Relaxed structures: Im-3m Li(110) on Fm-3m Rh2P(110)

8 cells of Li(110) on 3 of Rh2P(110), with [001] along [1-1-2]; the film is strained by −3.1% and −3.1% in the plane and +1.9% along its normal. The learned potential PET-MAD placed the film on the substrate, for up to three pairs of terminations. DFT then relaxed up to 6 Å on each side of the interface, with the rest of the substrate held and the rest of the film rigid, and the same atoms of each slab alone.

The interface (Li40P18Rh36), relaxed in r2SCAN+rVV10:
94
Lattice="3.8877 5.498 0 -7.7754 5.498 0 0 0 34.56" pbc="T T F"
Rh 0 1.377 6.551
P -1.942 2.751 6.577
P 1.946 2.751 6.577
Rh -3.887 4.121 6.551
Rh 0 4.121 6.551
Rh -3.888 6.875 6.551
Rh 0 6.875 6.551
P -1.942 8.249 6.577
Rh -3.887 9.619 6.551
P 0 0.001 8.418
P -3.888 5.499 8.418
P 0 5.499 8.418
Rh -5.832 4.13 8.463
Rh -1.945 4.13 8.463
Rh 1.943 4.13 8.463
Rh -5.831 6.867 8.462
Rh -1.944 6.867 8.462
Rh 1.944 6.867 8.462
Rh 0 1.372 10.373
P -1.944 2.75 10.381
P 1.944 2.75 10.381
Rh -3.887 4.125 10.373
Rh 0 4.125 10.373
Rh -3.888 6.87 10.373
Rh 0 6.87 10.373
P -1.944 8.248 10.381
Rh -3.887 9.623 10.373
Rh -5.822 4.119 12.327
Rh -1.963 4.116 12.321
Rh 1.953 4.121 12.315
P -7.773 5.498 12.315
P -3.884 5.5 12.305
P -0.006 5.496 12.297
Rh -5.835 6.875 12.32
Rh -1.931 6.879 12.319
Rh 1.936 6.875 12.322
Rh -0.015 4.114 14.214
Rh -3.865 6.878 14.23
P -5.828 8.248 14.241
Rh -0.026 1.383 14.252
P -1.945 2.75 14.313
Rh -3.893 4.11 14.276
Rh 0.001 6.888 14.261
P -1.945 8.242 14.319
Rh -3.864 9.613 14.255
Rh 1.934 4.177 16.102
P -3.905 5.482 16.115
P 0.014 5.501 16.078
Rh -5.827 6.8 16.088
Rh -1.897 4.164 16.23
Rh -1.978 6.804 16.239
P -3.886 10.99 16.16
Rh -5.868 4.149 16.266
Rh 1.97 6.82 16.251
Li -0.007 8.249 16.721
Li 0.207 2.732 17.302
Li -4.076 8.23 17.28
Li 2.621 5.287 18.419
Li -3.261 5.36 18.424
Li -0.286 5.517 18.407
Li -6.169 5.715 18.433
Li -2.093 2.733 18.528
Li -1.804 8.111 18.627
Li -0.312 1.629 20.824
Li 1.412 4.09 20.798
Li -4.655 7.013 20.771
Li -4.439 4.085 20.908
Li -1.635 4.657 20.923
Li 0.555 6.952 20.923
Li -3.377 9.767 20.923
Li -2.38 2.905 23.36
Li 0.536 2.905 23.36
Li -6.267 5.654 23.36
Li -3.351 5.654 23.36
Li -0.436 5.654 23.36
Li 2.48 5.654 23.36
Li -4.323 8.403 23.36
Li -1.408 8.403 23.36
Li -0.431 1.536 25.806
Li -4.318 4.285 25.806
Li -1.403 4.285 25.806
Li 1.513 4.285 25.806
Li -5.29 7.034 25.806
Li -2.374 7.034 25.806
Li 0.541 7.034 25.806
Li -3.346 9.783 25.806
Li -2.388 2.925 28.197
Li 0.527 2.925 28.197
Li -6.276 5.674 28.197
Li -3.36 5.674 28.197
Li -0.445 5.674 28.197
Li 2.471 5.674 28.197
Li -4.332 8.423 28.197
Li -1.417 8.423 28.197

The strained slab of Im-3m Li(110) alone (Li40), relaxed in r2SCAN+rVV10:
40
Lattice="3.8877 5.498 0 -7.7754 5.498 0 0 0 23.04" pbc="T T F"
Li -2.375 2.896 6.686
Li 0.541 2.896 6.686
Li -6.263 5.645 6.686
Li -3.347 5.645 6.686
Li -0.431 5.645 6.686
Li 2.484 5.645 6.686
Li -4.319 8.394 6.686
Li -1.403 8.394 6.686
Li -0.419 1.508 9.076
Li -4.306 4.257 9.076
Li -1.391 4.257 9.076
Li 1.525 4.257 9.076
Li -5.278 7.006 9.076
Li -2.362 7.006 9.076
Li 0.553 7.006 9.076
Li -3.334 9.755 9.076
Li -2.365 2.875 11.517
Li 0.55 2.875 11.517
Li -6.253 5.624 11.517
Li -3.337 5.624 11.517
Li -0.422 5.624 11.517
Li 2.494 5.624 11.517
Li -4.309 8.373 11.517
Li -1.394 8.373 11.517
Li -0.416 1.505 13.963
Li -4.304 4.254 13.963
Li -1.388 4.254 13.963
Li 1.527 4.254 13.963
Li -5.276 7.003 13.963
Li -2.36 7.003 13.963
Li 0.555 7.003 13.963
Li -3.332 9.752 13.963
Li -2.374 2.895 16.354
Li 0.541 2.895 16.354
Li -6.262 5.644 16.354
Li -3.346 5.644 16.354
Li -0.43 5.644 16.354
Li 2.485 5.644 16.354
Li -4.318 8.393 16.354
Li -1.402 8.393 16.354
